Relaxed structures from a DFT study of the (41-52) twin boundary in WC-type WC

They can include metastable forms and reference structures, such as a clean host or a free molecule. Learned potentials proposed many of the starting structures, and made any amorphous part.

One form of the boundary (48 C and 48 W atoms), relaxed in r2SCAN:
96
Lattice="6.3756 0 0 1.1919 6.3683 0 0 0 25.0909" pbc="T T T"
C 7.138 6.224 0.25
W 4.019 0.917 0.261
C 5.277 2.644 0.775
W 3.351 3.704 0.771
W 1.498 0.127 1.28
C 4.614 5.426 1.288
C 2.756 1.86 1.794
W 0.829 2.919 1.797
C 2.097 4.635 2.331
W 6.541 5.688 2.287
C 0.234 1.068 2.761
W 4.671 2.145 2.839
C 5.939 3.836 3.367
W 4.028 4.905 3.353
C 4.074 0.268 3.819
W 2.158 1.341 3.84
C 3.439 3.123 4.432
W 1.523 4.099 4.382
W 6 0.514 4.726
C 2.745 5.859 4.902
C 0.854 2.237 5.162
W 5.405 3.291 5.48
W 4.768 6.156 5.839
C 6.603 5.061 6.019
C 5.259 1.467 6.499
W 1.166 0.843 6.756
W 3.007 4.278 7.106
C 1.202 5.329 7.107
C 1.845 2.604 7.745
W 3.649 1.524 7.798
C 3.649 6.086 8.146
W 5.553 5.034 8.177
W 6.212 2.283 8.661
C 4.292 3.382 8.694
C 4.947 0.554 9.233
W 1.686 5.857 9.19
W 2.356 3.091 9.743
C 6.808 4.126 9.718
W 3.026 0.28 10.245
C 1.081 1.348 10.227
W 4.879 3.875 10.754
C 2.955 4.945 10.751
W 5.548 1.082 11.261
C 3.617 2.147 11.269
W 1.027 4.661 11.779
C 5.478 5.719 11.78
W 1.692 1.874 12.289
C 6.143 2.933 12.287
C 0.429 0.144 12.795
W 3.549 5.451 12.806
W 4.216 2.665 13.317
C 2.29 3.724 13.32
C 2.954 0.942 13.833
W 6.069 6.242 13.825
W 6.738 3.45 14.343
C 4.811 4.508 14.339
W 1.027 0.681 14.833
C 5.47 1.733 14.876
C 7.333 5.3 15.306
W 2.896 4.224 15.384
W 3.539 1.463 15.899
C 1.629 2.533 15.913
W 5.41 5.027 16.386
C 3.494 6.1 16.365
W 6.045 2.27 16.927
C 4.128 3.246 16.978
W 1.567 5.854 17.271
C 4.823 0.509 17.448
C 6.714 4.131 17.708
W 2.162 3.077 18.025
W 2.8 0.212 18.384
C 0.965 1.307 18.565
C 2.309 4.901 19.045
W 6.401 5.525 19.301
C 6.365 1.039 19.653
W 4.561 2.09 19.652
C 5.723 3.764 20.29
W 3.918 4.844 20.343
C 3.918 0.282 20.692
W 2.014 1.335 20.723
C 3.275 2.986 21.24
W 1.355 4.085 21.206
W 5.882 0.511 21.735
C 2.62 5.814 21.779
C 0.76 2.243 22.263
W 5.211 3.278 22.288
C 6.487 5.02 22.772
W 4.542 6.088 22.79
C 4.613 1.423 23.296
W 2.688 2.494 23.299
C 3.95 4.221 23.814
W 2.02 5.287 23.807
C 2.089 0.649 24.326
W 6.541 1.707 24.325
C 1.424 3.435 24.833
W 5.876 4.494 24.835

One form of the boundary (48 C and 48 W atoms), relaxed in r2SCAN:
96
Lattice="6.3756 0 0 1.1919 6.3683 0 0 0 25.3221" pbc="T T T"
C 1 4.708 0.267
W 5.449 5.764 0.263
C 5.52 1.128 0.768
W 3.59 2.194 0.771
C 4.855 3.909 1.302
W 2.929 4.98 1.286
C 2.992 0.336 1.793
W 1.069 1.402 1.804
C 2.337 3.137 2.31
W 6.785 4.173 2.333
W 4.919 0.602 2.793
C 1.675 5.924 2.827
C 6.193 2.316 3.401
W 4.251 3.405 3.36
W 3.594 6.203 3.846
C 5.528 5.104 3.871
C 3.647 1.547 4.239
W 1.786 2.565 4.383
W 1.118 5.361 4.825
C 2.988 4.412 4.926
C 1.111 0.754 5.349
W 5.374 1.667 5.366
W 4.995 4.776 5.957
C 6.378 6.194 6.456
W 0.978 2.315 6.922
C 5.327 3.084 6.891
W 2.772 5.754 7.164
C 6.072 0.511 7.346
W 3.457 2.987 7.838
C 1.615 4.088 7.831
W 4.101 0.206 8.288
C 2.226 1.22 8.264
W 5.978 3.8 8.839
C 4.054 4.851 8.821
W 0.258 0.998 9.34
C 4.702 2.06 9.355
W 2.134 4.598 9.839
C 6.551 5.653 9.84
W 2.783 1.8 10.365
C 0.855 2.866 10.358
C 1.522 0.083 10.869
W 4.639 5.388 10.871
W 5.308 2.595 11.387
C 3.378 3.659 11.386
C 4.042 0.873 11.902
W 7.163 6.178 11.9
W 1.453 3.387 12.413
C 5.904 4.449 12.409
W 2.118 0.605 12.924
C 6.567 1.66 12.928
W 3.978 4.174 13.432
C 2.047 5.24 13.429
W 4.638 1.388 13.948
C 2.713 2.459 13.963
W 6.499 4.967 14.465
C 4.576 6.033 14.454
W 0.782 2.196 14.994
C 5.231 3.232 14.972
C 5.893 0.444 15.488
W 2.649 5.767 15.454
W 3.317 2.964 16.021
C 1.375 4.052 16.062
W 3.974 0.165 16.507
C 2.04 1.265 16.532
C 3.921 4.821 16.901
W 5.781 3.804 17.044
W 6.45 1.008 17.487
C 4.579 1.956 17.587
W 2.193 4.701 18.027
C 6.456 5.614 18.01
W 2.572 1.593 18.618
C 1.19 0.174 19.117
C 2.24 3.284 19.553
W 6.589 4.053 19.584
W 4.796 0.614 19.825
C 1.495 5.857 20.007
C 5.952 2.28 20.492
W 4.11 3.381 20.499
C 5.342 5.149 20.925
W 3.467 6.163 20.949
C 3.514 1.517 21.482
W 1.59 2.569 21.5
C 2.865 4.308 22.016
W 7.309 5.37 22.001
C 1.016 0.715 22.501
W 5.433 1.77 22.5
C 6.712 3.502 23.019
W 4.784 4.568 23.026
W 2.929 0.98 23.532
C 6.045 6.285 23.53
C 4.19 2.709 24.047
W 2.259 3.773 24.048
W 0.405 0.191 24.561
C 3.525 5.495 24.563
C 1.664 1.919 25.071
W 6.115 2.981 25.074

One form of the boundary (48 C and 48 W atoms), relaxed in r2SCAN:
96
Lattice="6.3756 0 0 1.1919 6.3683 0 0 0 25.0562" pbc="T T T"
W 3.803 0.996 0.257
C 6.92 6.302 0.253
C 5.061 2.723 0.778
W 3.134 3.786 0.772
W 1.28 0.211 1.279
C 4.397 5.512 1.274
C 2.535 1.935 1.806
W 0.618 2.999 1.811
C 1.866 4.716 2.327
W 6.328 5.775 2.293
C 6.394 1.139 2.795
W 4.458 2.211 2.835
W 3.803 4.988 3.308
C 5.733 3.928 3.353
C 3.855 0.345 3.823
W 1.935 1.422 3.854
C 3.204 3.196 4.402
W 1.312 4.179 4.409
W 5.774 0.605 4.781
C 2.531 5.979 4.777
C 0.577 2.286 5.369
W 5.12 3.392 5.374
W 4.602 6.019 5.778
C 6.53 5.136 6.02
C 6.007 1.971 6.605
W 1.297 0.701 6.742
C 1.265 5.181 7.034
W 3.102 4.142 7.161
W 3.923 1.472 7.666
C 2.078 2.415 7.762
C 3.846 6.017 8.099
W 5.737 4.973 8.164
W 6.448 2.23 8.718
C 4.506 3.31 8.693
C 5.152 0.489 9.178
W 1.886 5.775 9.166
W 2.586 2.995 9.739
C 7.014 4.051 9.719
W 3.241 0.206 10.202
C 1.313 1.25 10.227
W 5.092 3.795 10.747
C 3.169 4.864 10.729
W 5.762 1 11.241
C 3.834 2.06 11.252
W 1.242 4.584 11.767
C 5.696 5.645 11.76
W 1.908 1.791 12.275
C 6.361 2.851 12.282
C 0.647 0.066 12.781
W 3.764 5.372 12.786
W 4.434 2.583 13.3
C 2.506 3.645 13.306
C 3.17 0.856 13.802
W 6.288 6.158 13.808
W 6.949 3.369 14.339
C 5.033 4.434 14.334
W 1.24 0.593 14.821
C 5.702 1.652 14.855
C 1.173 5.229 15.323
W 3.109 4.157 15.364
W 3.765 1.38 15.836
C 1.834 2.44 15.881
W 5.633 4.947 16.382
C 3.713 6.023 16.351
W 6.256 2.189 16.937
C 4.364 3.173 16.93
C 5.037 0.389 17.305
W 1.793 5.763 17.309
W 2.448 2.977 17.902
C 6.991 4.082 17.898
W 2.965 0.349 18.306
C 1.038 1.232 18.548
C 1.561 4.397 19.133
W 6.27 5.668 19.271
C 6.302 1.187 19.562
W 4.466 2.227 19.689
W 3.644 4.896 20.194
C 5.489 3.953 20.29
C 3.722 0.351 20.627
W 1.831 1.395 20.693
C 3.061 3.058 21.222
W 1.119 4.138 21.246
W 5.682 0.593 21.694
C 2.415 5.88 21.706
C 0.553 2.317 22.247
W 4.982 3.374 22.267
W 4.327 6.162 22.73
C 6.254 5.118 22.755
C 4.398 1.504 23.257
W 2.475 2.573 23.275
C 3.733 4.309 23.78
W 1.806 5.368 23.769
C 1.872 0.723 24.288
W 6.325 1.785 24.295
C 1.207 3.517 24.81
W 5.66 4.577 24.803

One form of the boundary (94 C and 94 W atoms), relaxed in r2SCAN:
188
Lattice="12.7512 0 0 1.1919 6.3683 0 0 0 24.8604" pbc="T T T"
C 6.237 3.172 0.377
C 12.626 3.166 0.372
W 4.314 4.24 0.39
W 10.692 4.225 0.363
W 8.828 0.648 0.875
W 2.46 0.663 0.918
C 5.575 5.964 0.918
C 11.958 5.957 0.881
C 3.714 2.382 1.43
C 10.095 2.375 1.37
W 1.803 3.45 1.414
W 8.16 3.442 1.387
C 3.057 5.189 1.938
C 9.417 5.161 1.897
W 7.504 6.232 1.934
W 13.89 6.235 1.932
C 7.563 1.579 2.43
W 5.635 2.645 2.422
W 12.034 2.634 2.404
C 1.197 1.587 2.483
C 6.898 4.367 2.919
C 13.293 4.394 2.915
W 11.349 5.433 2.906
W 4.973 5.46 2.996
W 9.502 1.831 3.382
C 5.065 0.815 3.518
C 11.446 0.785 3.464
W 3.122 1.907 3.52
C 4.39 3.616 3.918
C 10.749 3.566 3.897
W 8.824 4.624 3.936
W 2.463 4.68 3.997
C 8.896 0.023 4.46
W 7.03 1.039 4.518
C 2.555 0.147 4.647
W 0.579 1.134 4.598
C 8.255 2.82 4.83
C 1.772 2.916 4.852
W 6.238 3.787 4.915
W 12.637 3.886 4.899
W 10.771 0.134 5.429
C 7.54 5.438 5.469
C 1.156 5.557 5.504
W 4.581 0.267 5.561
W 10.459 2.671 5.815
C 5.912 1.962 6.153
C 6.585 5.032 6.654
C 13.082 5.056 6.672
W 2.04 3.796 6.751
W 8.355 3.826 6.779
W 2.557 0.911 7.117
C 7.118 1.949 7.054
W 8.931 0.892 7.234
C 0.789 2.001 7.164
W 4.59 4.57 7.67
W 11 4.596 7.677
C 2.767 5.547 7.786
C 9.121 5.527 7.806
C 3.332 2.79 8.116
C 9.717 2.778 8.129
W 5.202 1.729 8.16
W 11.634 1.747 8.173
C 3.964 0.051 8.709
C 10.37 0.065 8.73
W 7.114 5.365 8.746
W 13.517 5.363 8.745
W 1.385 2.543 9.209
W 7.742 2.537 9.197
C 5.82 3.611 9.19
C 12.212 3.618 9.2
C 6.486 0.826 9.738
C 12.886 0.82 9.745
W 3.265 6.128 9.751
W 9.632 6.121 9.777
W 3.918 3.335 10.227
W 10.3 3.337 10.227
C 1.995 4.39 10.254
C 8.364 4.382 10.254
W 4.573 0.556 10.768
W 10.953 0.558 10.776
C 2.654 1.626 10.751
C 9.032 1.626 10.76
W 6.442 4.132 11.261
W 12.814 4.136 11.268
C 4.514 5.188 11.266
C 10.888 5.191 11.288
W 0.723 1.349 11.79
W 7.106 1.347 11.794
C 5.184 2.409 11.772
C 11.552 2.409 11.79
W 2.583 4.924 12.291
W 8.966 4.92 12.31
C 7.042 5.986 12.301
C 13.406 5.981 12.308
W 3.251 2.143 12.793
W 9.629 2.128 12.82
C 1.317 3.202 12.802
C 7.707 3.196 12.807
C 1.985 0.411 13.311
C 8.368 0.404 13.348
W 5.115 5.72 13.306
W 11.483 5.705 13.348
W 5.783 2.926 13.817
W 12.14 2.918 13.844
C 3.848 3.993 13.8
C 10.229 3.986 13.86
C 4.526 1.207 14.328
W 0.053 0.133 14.363
W 6.439 0.136 14.364
C 10.886 1.179 14.368
W 1.909 3.734 14.834
W 8.308 3.724 14.852
C 6.38 4.789 14.86
C 12.746 4.781 14.913
W 2.594 0.935 15.336
C 0.65 1.974 15.345
C 7.045 2.001 15.349
W 8.97 0.908 15.426
W 4.441 4.537 15.812
C 2.497 5.584 15.894
C 8.878 5.553 15.948
W 10.821 4.461 15.95
C 3.195 2.803 16.327
C 9.553 2.753 16.348
W 5.119 1.744 16.366
W 11.48 1.688 16.427
W 6.913 5.329 16.949
C 5.047 6.346 16.89
W 13.364 5.235 17.028
C 11.388 6.222 17.077
W 1.306 2.482 17.33
W 7.705 2.581 17.345
C 5.688 3.548 17.26
C 12.171 3.452 17.282
C 12.787 0.811 17.934
C 6.403 0.93 17.899
W 3.172 6.234 17.859
W 9.362 6.102 17.991
W 3.484 3.697 18.245
C 8.031 4.406 18.583
C 0.861 1.312 19.102
C 7.358 1.336 19.084
W 5.588 2.543 19.21
W 11.903 2.572 19.181
C 6.825 4.419 19.484
W 11.386 5.457 19.547
C 13.154 4.367 19.595
W 5.012 5.476 19.664
W 2.943 1.772 20.107
W 9.353 1.799 20.1
C 4.822 0.841 20.236
C 11.176 0.821 20.217
C 10.611 3.578 20.547
C 4.226 3.591 20.559
W 2.31 4.621 20.603
W 8.741 4.639 20.59
C 9.979 6.317 21.139
W 0.426 1.006 21.175
W 6.829 1.003 21.177
C 3.574 6.303 21.16
C 1.731 2.751 21.63
C 8.123 2.757 21.62
W 6.201 3.831 21.628
W 12.558 3.825 21.639
W 4.311 0.248 22.208
W 10.679 0.24 22.181
C 1.058 5.548 22.175
C 7.457 5.542 22.169
C 5.579 1.986 22.684
C 11.948 1.979 22.685
W 3.643 3.031 22.657
W 10.025 3.033 22.657
C 4.911 4.742 23.19
C 11.289 4.742 23.181
W 2.99 5.81 23.207
W 9.37 5.812 23.198
C 3.055 1.177 23.718
C 9.429 1.181 23.696
W 1.129 2.233 23.698
W 7.501 2.236 23.691
C 2.391 3.959 24.22
C 8.759 3.96 24.203
W 6.837 5.022 24.224
W 13.22 5.019 24.22
C 0.537 0.388 24.738
C 6.901 0.382 24.731
W 4.977 1.448 24.74
W 11.36 1.444 24.721

The cleaved cell (48 C and 48 W atoms), relaxed in r2SCAN:
96
Lattice="6.3756 0 0 1.1919 6.3683 0 0 0 38.0909" pbc="T T F"
W 0.999 0.721 7.024
C 5.506 1.347 7.007
W 2.891 4.293 7.513
C 1.13 5.331 7.54
C 1.788 2.497 7.928
W 3.689 1.508 7.958
W 5.545 5.103 8.446
C 3.648 6.119 8.41
W 6.226 2.275 8.931
C 4.306 3.364 8.929
C 4.931 0.558 9.5
W 1.712 5.886 9.501
W 2.362 3.085 9.981
C 6.797 4.156 9.977
W 3.032 0.302 10.497
C 1.096 1.38 10.5
W 4.889 3.879 11.004
C 2.97 4.941 11.019
W 5.545 1.099 11.534
C 3.622 2.162 11.525
W 1.029 4.671 12.044
C 5.48 5.734 12.043
W 1.697 1.889 12.55
C 6.146 2.944 12.551
C 0.435 0.156 13.058
W 3.554 5.46 13.068
W 4.22 2.676 13.581
C 2.294 3.735 13.582
C 2.956 0.953 14.094
W 6.073 6.254 14.087
W 6.742 3.461 14.606
C 4.814 4.52 14.601
W 1.031 0.691 15.097
C 5.474 1.744 15.139
W 2.9 4.233 15.648
C 7.336 5.31 15.57
W 3.544 1.472 16.163
C 1.632 2.542 16.176
C 3.498 6.109 16.628
W 5.414 5.036 16.65
W 6.049 2.278 17.191
C 4.132 3.254 17.24
W 1.572 5.862 17.535
C 4.828 0.519 17.714
C 6.719 4.139 17.97
W 2.168 3.084 18.289
W 2.805 0.218 18.649
C 0.969 1.313 18.828
C 2.317 4.907 19.307
W 6.408 5.528 19.567
C 6.372 1.042 19.918
W 4.567 2.092 19.917
C 5.731 3.766 20.556
W 3.925 4.846 20.606
C 3.926 0.284 20.957
W 2.022 1.336 20.989
C 3.283 2.989 21.505
W 1.362 4.087 21.472
W 5.889 0.513 22.001
C 2.628 5.816 22.044
C 0.767 2.245 22.53
W 5.219 3.28 22.554
C 6.494 5.022 23.038
W 4.549 6.089 23.055
C 4.62 1.424 23.561
W 2.696 2.495 23.564
C 3.958 4.224 24.078
W 2.028 5.289 24.073
C 2.096 0.651 24.592
W 6.548 1.708 24.59
C 1.431 3.437 25.099
W 5.886 4.497 25.103
W 4.026 0.915 25.615
C 7.146 6.227 25.609
C 5.289 2.646 26.122
W 3.357 3.705 26.12
W 1.502 0.132 26.643
C 4.624 5.434 26.631
C 2.759 1.856 27.157
W 0.84 2.919 27.159
C 2.091 4.641 27.681
W 6.554 5.7 27.661
C 0.24 1.054 28.175
W 4.68 2.126 28.167
C 5.942 3.853 28.688
W 4.008 4.921 28.666
C 4.104 0.287 29.215
W 2.158 1.376 29.229
C 3.461 3.08 29.705
W 1.524 4.119 29.77
W 6.038 0.535 30.207
C 2.787 5.861 30.212
C 0.732 2.28 30.57
W 5.353 3.354 30.642
C 6.466 5.076 31.071
W 4.705 6.03 31.084

The cleaved cell (48 C and 48 W atoms), relaxed in r2SCAN:
96
Lattice="6.3756 0 0 1.1919 6.3683 0 0 0 38.0909" pbc="T T F"
W 1.046 0.693 6.879
C 1.104 5.408 7.235
W 2.924 4.316 7.278
W 3.656 1.528 7.74
C 1.815 2.534 7.735
W 5.563 5.108 8.175
C 3.619 6.158 8.151
W 6.262 2.275 8.713
C 4.318 3.367 8.658
C 4.95 0.57 9.22
W 1.71 5.871 9.267
W 2.38 3.092 9.747
C 6.808 4.161 9.733
W 3.044 0.306 10.255
C 1.108 1.366 10.273
W 4.905 3.882 10.757
C 2.986 4.943 10.775
W 5.559 1.093 11.287
C 3.638 2.16 11.282
W 1.04 4.671 11.804
C 5.489 5.732 11.797
W 1.71 1.886 12.312
C 6.158 2.942 12.307
C 0.447 0.154 12.817
W 3.567 5.458 12.826
W 4.233 2.673 13.337
C 2.307 3.734 13.34
W 6.085 6.25 13.845
C 2.97 0.95 13.853
W 6.755 3.458 14.364
C 4.827 4.517 14.358
W 1.044 0.688 14.854
C 5.486 1.741 14.896
C 7.349 5.308 15.328
W 2.913 4.231 15.406
W 3.556 1.47 15.92
C 1.645 2.54 15.933
W 5.426 5.033 16.407
C 3.51 6.107 16.387
W 6.061 2.275 16.948
C 4.144 3.252 16.997
W 1.584 5.859 17.293
C 4.839 0.515 17.471
C 6.73 4.136 17.727
W 2.179 3.081 18.047
W 2.817 0.218 18.407
C 0.981 1.311 18.587
C 2.326 4.905 19.066
W 6.417 5.526 19.324
C 6.382 1.039 19.676
W 4.578 2.09 19.676
C 5.74 3.763 20.313
W 3.935 4.843 20.364
C 3.936 0.281 20.716
W 2.032 1.332 20.748
W 1.372 4.083 21.229
C 3.292 2.985 21.263
W 5.898 0.509 21.758
C 2.637 5.812 21.802
C 0.776 2.241 22.287
W 5.228 3.276 22.311
C 6.503 5.018 22.795
W 4.558 6.084 22.812
C 4.629 1.419 23.319
W 2.704 2.491 23.322
C 3.966 4.218 23.835
W 2.036 5.284 23.831
W 6.556 1.702 24.347
C 2.105 0.644 24.35
C 1.441 3.433 24.853
W 5.894 4.491 24.859
W 4.032 0.909 25.373
C 7.156 6.221 25.371
C 5.298 2.639 25.875
W 3.366 3.702 25.878
W 1.511 0.124 26.403
C 4.632 5.425 26.39
C 2.769 1.848 26.913
W 0.846 2.918 26.911
C 2.103 4.634 27.445
W 6.563 5.689 27.425
C 0.266 1.058 27.94
W 4.691 2.125 27.918
C 5.959 3.838 28.427
W 4.022 4.906 28.433
C 4.106 0.26 28.944
W 2.165 1.349 28.977
C 3.474 3.091 29.398
W 1.515 4.105 29.528
W 6.024 0.511 29.99
C 2.822 5.886 30.016
C 0.779 2.303 30.278
W 5.352 3.245 30.442
C 6.419 5.049 30.829
W 4.77 6.147 30.946
C 4.479 1.484 31.212
